Relaxed crystal structures

BaCuAs2O7 (P21/c), relaxed in r2SCAN+U:
{"group": "P2_1/c", "cell": {"a": 5.781, "b": 8.464, "c": 14.185, "beta": 112.69}, "sites": [["Ba", "4e", -0.0018, 0.1511, 0.2134], ["Cu", "4e", 0.333, 0.6406, 0.6203], ["As", "4e", 0.336, 0.1827, 0.0071], ["As", "4e", 0.4035, 0.0336, 0.6557], ["O", "4e", 0.0981, 0.1593, 0.896], ["O", "4e", 0.1597, 0.0593, 0.6877], ["O", "4e", 0.305, 0.0916, 0.1079], ["O", "4e", 0.3307, 0.1136, 0.5339], ["O", "4e", 0.3349, 0.6241, 0.7624], ["O", "4e", 0.3705, 0.6491, 0.4881], ["O", "4e", 0.4895, 0.6535, 0.1496]]}

Nd2CuSbO7 (Imma), relaxed in r2SCAN+U:
{"group": "Imma", "cell": {"a": 7.391, "b": 7.384, "c": 10.377}, "sites": [["Cu", "4a", 0, 0, 0], ["Sb", "4c", 0.25, 0.25, 0.25], ["Nd", "4b", 0, 0, 0.5], ["Nd", "4d", 0.25, 0.25, 0.75], ["O", "4e", 0, 0.25, 0.6227], ["O", "4e", 0, 0.25, 0.9156], ["O", "4e", 0, 0.25, 0.3273], ["O", "16j", 0.2067, 0.0501, 0.1255]]}

CuPt2TiO7 (P-1), relaxed in r2SCAN+U:
{"group": "P-1", "cell": {"a": 5.616, "b": 7.09, "c": 6.965, "alpha": 63.47, "beta": 100.56, "gamma": 106.78}, "sites": [["Pt", "2i", 0.2148, 0.0775, 0.1412], ["Pt", "2i", 0.2187, 0.578, 0.1346], ["Cu", "2i", 0.7019, 0.2261, 0.4065], ["Ti", "2i", 0.6775, 0.7421, 0.3926], ["O", "2i", 0.117, 0.8638, 0.0077], ["O", "2i", 0.588, 0.7317, 0.121], ["O", "2i", 0.8607, 0.4289, 0.1542], ["O", "2i", 0.3243, 0.2953, 0.2755], ["O", "2i", 0.5032, 0.9664, 0.3319], ["O", "2i", 0.0091, 0.8712, 0.3853], ["O", "2i", 0.2947, 0.5532, 0.4389]]}

CuPdPt2O7 (Cmmm), relaxed in r2SCAN+U:
{"group": "Cmmm", "cell": {"a": 17.62, "b": 9.84, "c": 3.1}, "sites": [["Pd", "4e", 0.25, 0.25, 0], ["Pt", "8q", 0.3988, 0.2465, 0.5], ["Cu", "2a", 0, 0, 0], ["Cu", "2b", 0.5, 0, 0], ["O", "8q", 0.2999, 0.345, 0.5], ["O", "8p", 0.3512, 0.1437, 0], ["O", "8p", 0.4262, 0.3619, 0], ["O", "4j", 0, 0.366, 0.5]]}

CuPdPt2O7 (P-1), relaxed in r2SCAN+U:
{"group": "P-1", "cell": {"a": 5.611, "b": 7.139, "c": 6.858, "alpha": 64.57, "beta": 98.35, "gamma": 106.93}, "sites": [["Pt", "2i", 0.208, 0.0784, 0.1374], ["Pt", "2i", 0.2147, 0.5801, 0.1355], ["Cu", "2i", 0.7137, 0.213, 0.4082], ["Pd", "2i", 0.6522, 0.7354, 0.4063], ["O", "2i", 0.12, 0.8641, 0.0064], ["O", "2i", 0.5859, 0.7116, 0.1236], ["O", "2i", 0.8559, 0.43, 0.1529], ["O", "2i", 0.3215, 0.304, 0.2657], ["O", "2i", 0.4976, 0.984, 0.323], ["O", "2i", 0.0115, 0.8759, 0.3933], ["O", "2i", 0.2817, 0.5602, 0.4433]]}

CuPt2TiO7 (P-1), relaxed in r2SCAN+U:
{"group": "P-1", "cell": {"a": 5.718, "b": 6.977, "c": 6.864, "alpha": 64.26, "beta": 102.5, "gamma": 107.17}, "sites": [["Pt", "2i", 0.2326, 0.0883, 0.1345], ["Pt", "2i", 0.2247, 0.5849, 0.1402], ["Ti", "2i", 0.6981, 0.2563, 0.4102], ["Cu", "2i", 0.7018, 0.764, 0.3897], ["O", "2i", 0.1147, 0.8668, 0.002], ["O", "2i", 0.5872, 0.7141, 0.1297], ["O", "2i", 0.8646, 0.4208, 0.1599], ["O", "2i", 0.3401, 0.3029, 0.2785], ["O", "2i", 0.5321, 0.9968, 0.3242], ["O", "2i", 0.0722, 0.8865, 0.403], ["O", "2i", 0.2685, 0.554, 0.4484]]}

CuMnPt2O7 (P-1), relaxed in r2SCAN+U:
{"group": "P-1", "cell": {"a": 5.522, "b": 7.072, "c": 6.825, "alpha": 64.27, "beta": 99.39, "gamma": 106.87}, "sites": [["Pt", "2i", 0.2093, 0.0748, 0.1415], ["Pt", "2i", 0.2191, 0.5782, 0.1395], ["Cu", "2i", 0.7089, 0.219, 0.4073], ["Mn", "2i", 0.6577, 0.7354, 0.4017], ["O", "2i", 0.1216, 0.8638, 0.0058], ["O", "2i", 0.5922, 0.7225, 0.1294], ["O", "2i", 0.8554, 0.4304, 0.1515], ["O", "2i", 0.3234, 0.2967, 0.2799], ["O", "2i", 0.506, 0.9693, 0.328], ["O", "2i", -0.0023, 0.8661, 0.391], ["O", "2i", 0.2976, 0.5564, 0.4486]]}

CuPt2TiO7 (P2/m), relaxed in r2SCAN+U:
{"group": "P2/m", "cell": {"a": 6.374, "b": 3.098, "c": 12.421, "beta": 101.63}, "sites": [["Pt", "1a", 0, 0, 0], ["Pt", "1e", 0.5, 0.5, 0], ["Pt", "2m", 0.6244, 0, 0.2649], ["Ti", "2n", 0.1269, 0.5, 0.2667], ["Cu", "1h", 0.5, 0.5, 0.5], ["Cu", "1f", 0, 0.5, 0.5], ["O", "2m", 0.3187, 0, 0.0264], ["O", "2n", 0.0295, 0.5, 0.1036], ["O", "2n", 0.6185, 0.5, 0.1622], ["O", "2n", 0.2164, 0.5, 0.4209], ["O", "2n", 0.6601, 0.5, 0.373], ["O", "2m", 0.9378, 0, 0.2765], ["O", "2m", 0.311, 0, 0.2535]]}

CuPtGe2O7 (Cmmm), relaxed in r2SCAN+U:
{"group": "Cmmm", "cell": {"a": 23.896, "b": 6.273, "c": 2.974}, "sites": [["Ge", "2a", 0, 0, 0], ["Ge", "2c", 0.5, 0, 0.5], ["Ge", "4h", 0.1308, 0, 0.5], ["Pt", "4g", 0.3678, 0, 0], ["Cu", "4f", 0.25, 0.25, 0.5], ["O", "4i", 0, 0.3072, 0], ["O", "4h", 0.0504, 0, 0.5], ["O", "4h", 0.4217, 0, 0.5], ["O", "4h", 0.2075, 0, 0.5], ["O", "4h", 0.3106, 0, 0.5], ["O", "8p", 0.1297, 0.1872, 0]]}

CuPtGe2O7 (C2/m), relaxed in r2SCAN+U:
{"group": "C2/m", "cell": {"a": 23.644, "b": 6.268, "c": 2.979, "beta": 94.23}, "sites": [["Ge", "2a", 0, 0, 0], ["Ge", "2d", 0, 0.5, 0.5], ["Ge", "4i", 0.1327, 0, 0.5849], ["Pt", "4i", 0.3664, 0, 0.9241], ["Cu", "4f", 0.25, 0.25, 0.5], ["O", "4g", 0, 0.3069, 0], ["O", "4i", 0.0512, 0, 0.5321], ["O", "4i", 0.4209, 0, 0.4559], ["O", "4i", 0.2108, 0, 0.6509], ["O", "4i", 0.3086, 0, 0.394], ["O", "8j", 0.1316, 0.187, 0.0823]]}

CuZnTa2O7 (Pca21), relaxed in r2SCAN+U:
{"group": "Pca2_1", "cell": {"a": 5.744, "b": 16.817, "c": 5.136}, "sites": [["Zn", "4a", 0.4087, 0.7915, 0.25], ["Ta", "4a", 0.5766, 0.9249, 0.7601], ["Ta", "4a", 0.577, 0.6598, 0.745], ["Cu", "4a", 0.6211, 0.4918, 0.9243], ["O", "4a", 0.6447, 0.8716, 0.4344], ["O", "4a", 0.6422, 0.7118, 0.0754], ["O", "4a", 0.3692, 0.8576, 0.9102], ["O", "4a", 0.3672, 0.7238, 0.582], ["O", "4a", 0.3782, 0.0051, 0.5874], ["O", "4a", 0.3894, 0.5735, 0.8851], ["O", "4a", 0.8521, 0.5823, 0.946]]}

CuZnTa2O7 (Pc), relaxed in r2SCAN+U:
{"group": "Pc", "cell": {"a": 16.793, "b": 5.745, "c": 5.135, "beta": 91.39}, "sites": [["Zn", "2a", 0.789, 0.1579, 0.205], ["Zn", "2a", 0.2067, 0.6591, 0.2382], ["Ta", "2a", 0.9225, 0.3267, 0.7256], ["Ta", "2a", 0.073, 0.8266, 0.7378], ["Ta", "2a", 0.657, 0.3284, 0.6888], ["Ta", "2a", 0.3385, 0.8265, 0.7434], ["Cu", "2a", 0.4889, 0.3724, 0.8856], ["Cu", "2a", 0.5063, 0.8744, 0.8987], ["O", "2a", 0.8691, 0.3947, 0.3957], ["O", "2a", 0.1262, 0.8947, 0.4161], ["O", "2a", 0.7093, 0.3913, 0.0239], ["O", "2a", 0.2861, 0.8934, 0.0691], ["O", "2a", 0.855, 0.1192, 0.8702], ["O", "2a", 0.1403, 0.619, 0.8932], ["O", "2a", 0.7209, 0.1175, 0.5311], ["O", "2a", 0.2743, 0.6163, 0.5763], ["O", "2a", 0.0028, 0.1283, 0.5593], ["O", "2a", 0.9926, 0.6282, 0.5586], ["O", "2a", 0.569, 0.141, 0.8146], ["O", "2a", 0.4237, 0.6416, 0.9032], ["O", "2a", 0.5802, 0.6013, 0.8815], ["O", "2a", 0.4164, 0.106, -0.0499]]}

CuPt2SnO7 (P-1), relaxed in r2SCAN+U:
{"group": "P-1", "cell": {"a": 5.777, "b": 7.137, "c": 7.039, "alpha": 63.27, "beta": 100.55, "gamma": 107.37}, "sites": [["Pt", "2i", 0.213, 0.0809, 0.1394], ["Pt", "2i", 0.2158, 0.5819, 0.1294], ["Cu", "2i", 0.7092, 0.2251, 0.4046], ["Sn", "2i", 0.674, 0.7497, 0.3918], ["O", "2i", 0.1171, 0.8693, 0.0033], ["O", "2i", 0.5789, 0.7231, 0.112], ["O", "2i", 0.8643, 0.4323, 0.1536], ["O", "2i", 0.3167, 0.2999, 0.2707], ["O", "2i", 0.4977, 0.9825, 0.3279], ["O", "2i", 0.0251, 0.8797, 0.3909], ["O", "2i", 0.2941, 0.5647, 0.4288]]}

CuPt2VO7 (P-1), relaxed in r2SCAN+U:
{"group": "P-1", "cell": {"a": 5.485, "b": 7.119, "c": 7.069, "alpha": 62.42, "beta": 100.89, "gamma": 105.97}, "sites": [["Pt", "2i", 0.2149, 0.0721, 0.1424], ["Pt", "2i", 0.2215, 0.5738, 0.1361], ["Cu", "2i", 0.6971, 0.2324, 0.4013], ["V", "2i", 0.678, 0.7404, 0.3884], ["O", "2i", 0.1185, 0.8613, 0.0114], ["O", "2i", 0.5925, 0.7339, 0.1266], ["O", "2i", 0.8584, 0.4269, 0.1505], ["O", "2i", 0.332, 0.2898, 0.2726], ["O", "2i", 0.5081, 0.9525, 0.3387], ["O", "2i", 1.0126, 0.8718, 0.3928], ["O", "2i", 0.2872, 0.5434, 0.4377]]}

CuPt2TiO7 (P-1), relaxed in HSE06:
{"group": "P-1", "cell": {"a": 5.57, "b": 7.093, "c": 7.014, "alpha": 62.9, "beta": 101.17, "gamma": 106.84}, "sites": [["Pt", "2i", 0.2143, 0.0754, 0.1419], ["Pt", "2i", 0.2201, 0.5761, 0.1341], ["Cu", "2i", 0.7002, 0.2307, 0.4047], ["Ti", "2i", 0.6768, 0.7429, 0.3886], ["O", "2i", 0.1118, 0.8588, 0.0164], ["O", "2i", 0.5895, 0.7351, 0.1197], ["O", "2i", 0.8646, 0.4226, 0.1543], ["O", "2i", 0.3279, 0.2946, 0.2714], ["O", "2i", 0.5004, 0.9598, 0.3352], ["O", "2i", 0.0104, 0.8714, 0.3852], ["O", "2i", 0.294, 0.5481, 0.4346]]}
